Relaxed structures: I-42m Cu2HgSiTe4(001) on F-43m InP(100)

1 cell of Cu2HgSiTe4(001) on 2 of InP(100), with [100] along [001]; the film is strained by −3.8% and −3.8% in the plane and +5.1% along its normal. The learned potential PET-MAD placed the film on the substrate, for up to three pairs of terminations. DFT then relaxed up to 6 Å on each side of the interface, with the rest of the substrate held and the rest of the film rigid, and the same atoms of each slab alone.

The interface (8 Cu, 4 Hg, 16 In, 16 P, 4 Si and 16 Te atoms), relaxed in r2SCAN+rVV10:
64
Lattice="4.162 4.162 0 -4.162 4.162 0 0 0 60.48" pbc="T T F"
In -0.001 0.005 7.344
P 0.001 5.946 7.549
P 0.001 2.387 7.552
In -2.08 6.242 9.104
In 2.078 6.242 9.105
P -2.088 4.161 10.593
P 2.088 4.16 10.593
In 0 0 12.056
In 0 4.162 12.056
P 0 2.081 13.528
P 0 6.243 13.528
In -2.081 2.081 14.999
In 2.081 2.081 14.999
P -2.081 4.162 16.471
P 2.081 4.162 16.471
In 0 0 17.942
In 0 4.162 17.942
P 0 2.081 19.414
P 0 6.243 19.414
In -2.081 2.081 20.885
In 2.081 2.081 20.885
P -2.081 4.162 22.357
P 2.081 4.162 22.357
In 0 0 23.828
In 0 4.162 23.828
P -0.018 2.086 25.296
P 0.019 6.238 25.296
In 2.081 2.082 26.723
In -2.08 2.082 26.8
P 2.255 4.12 28.254
P -2.252 4.205 28.254
In 0.001 4.162 29.3
Cu -4.16 4.16 29.417
Te -0.13 1.945 31.189
Te 0.129 6.378 31.191
Si -2.08 2.083 32.805
Hg 2.079 2.083 32.879
Te -2.081 3.985 34.494
Te 2.078 4.343 34.494
Cu -0.002 4.168 35.918
Cu 4.159 4.163 35.919
Te 0.173 2.081 37.353
Te -0.16 6.249 37.36
Hg -2.071 2.076 39.017
Si -2.078 6.242 39.017
Te 2.075 3.993 40.679
Te -2.08 4.324 40.676
Cu -0.002 0.006 42.115
Cu -0.003 4.163 42.116
Te 0.173 6.244 43.55
Te -0.16 2.087 43.557
Si -2.078 2.079 45.214
Hg -2.071 6.238 45.214
Te -2.087 3.993 46.876
Te 2.082 4.324 46.873
Cu -0.002 4.168 48.312
Cu 4.159 4.163 48.313
Te 0.132 2.098 49.746
Te -0.126 6.232 49.751
Si -2.079 6.239 51.357
Hg -2.076 2.077 51.533
Te 2.389 3.901 53.078
Cu 0.009 4.165 53.144
Te -2.373 4.414 53.08

The strained slab of I-42m Cu2HgSiTe4(001) alone (8 Cu, 4 Hg, 4 Si and 16 Te atoms), relaxed in r2SCAN+rVV10:
32
Lattice="4.162 4.162 0 -4.162 4.162 0 0 0 35.84" pbc="T T F"
Cu 4.154 4.163 6.898
Te -0.236 2.377 6.951
Te 0.238 5.95 6.953
Hg 2.082 2.083 8.542
Si -2.079 2.084 8.673
Te -2.096 4.03 10.293
Te 2.097 4.299 10.293
Cu 0 4.166 11.724
Cu 4.161 4.161 11.725
Te 0.175 2.08 13.159
Te -0.158 6.247 13.166
Hg -2.068 2.075 14.823
Si -2.075 6.24 14.823
Te 2.078 3.991 16.485
Te -2.078 4.322 16.482
Cu 0 0.004 17.921
Cu -0.001 4.161 17.922
Te -0.158 2.086 19.363
Te 0.175 6.242 19.356
Si -2.075 2.078 21.02
Hg -2.068 6.237 21.02
Te -2.084 3.992 22.681
Te 2.084 4.322 22.679
Cu 0 4.166 24.118
Cu 4.161 4.161 24.119
Te 0.135 2.097 25.552
Te -0.123 6.231 25.557
Si -2.077 6.237 27.163
Hg -2.074 2.076 27.339
Te 2.392 3.899 28.884
Cu 0.011 4.163 28.95
Te -2.371 4.412 28.886

The interface (8 Cu, 4 Hg, 16 In, 16 P, 4 Si and 16 Te atoms), relaxed in r2SCAN+rVV10:
64
Lattice="4.162 4.162 0 -4.162 4.162 0 0 0 61.44" pbc="T T F"
P 0.004 6.188 6.863
In -1.606 6.25 8.686
In 1.603 6.253 8.696
P -2.086 4.17 10.097
P 2.081 4.167 10.094
In -0.003 0.025 11.593
In -0.002 4.137 11.588
P 0 2.081 13.057
P 0 6.243 13.057
In -2.081 2.081 14.528
In 2.081 2.081 14.528
P -2.081 4.162 16
P 2.081 4.162 16
In 0 0 17.471
In 0 4.162 17.471
P 0 2.081 18.943
P 0 6.243 18.943
In -2.081 2.081 20.414
In 2.081 2.081 20.414
P -2.081 4.162 21.886
P 2.081 4.162 21.886
In 0 0 23.358
In 0 4.162 23.358
P 0 2.081 24.829
P 0 6.243 24.829
In -2.063 2.086 26.334
In 2.065 2.074 26.278
P 2.052 4.124 27.77
P -2.094 4.201 27.783
In -0.037 7.991 29.247
In -0.023 4.342 29.29
P -0.691 2.013 30.494
Cu 1.217 6.207 30.7
Te 0.201 0.911 32.595
Te 0.591 4.918 32.756
Hg -1.661 5.731 34.131
Si 2.471 5.494 34.32
Te -1.689 3.328 35.868
Te 2.507 3.588 35.984
Cu 0.411 3.362 37.355
Cu 0.409 7.518 37.357
Te 0.586 1.275 38.79
Te 0.252 5.443 38.797
Si -1.665 5.435 40.454
Hg 2.504 5.432 40.454
Te 2.488 3.187 42.116
Te -1.667 3.517 42.114
Cu 0.409 3.356 43.554
Cu 0.411 7.524 43.552
Te 0.252 1.281 44.994
Te 0.585 5.437 44.987
Hg -1.658 5.432 46.651
Si 2.497 5.435 46.651
Te -1.674 3.187 48.313
Te 2.495 3.517 48.311
Cu 0.411 3.362 49.749
Cu 0.409 7.518 49.751
Te 0.545 1.292 51.184
Te 0.287 5.426 51.188
Si -1.667 5.433 52.795
Hg 2.498 5.433 52.97
Te 2.802 3.094 54.516
Te -1.961 3.608 54.517
Cu 0.421 3.358 54.581
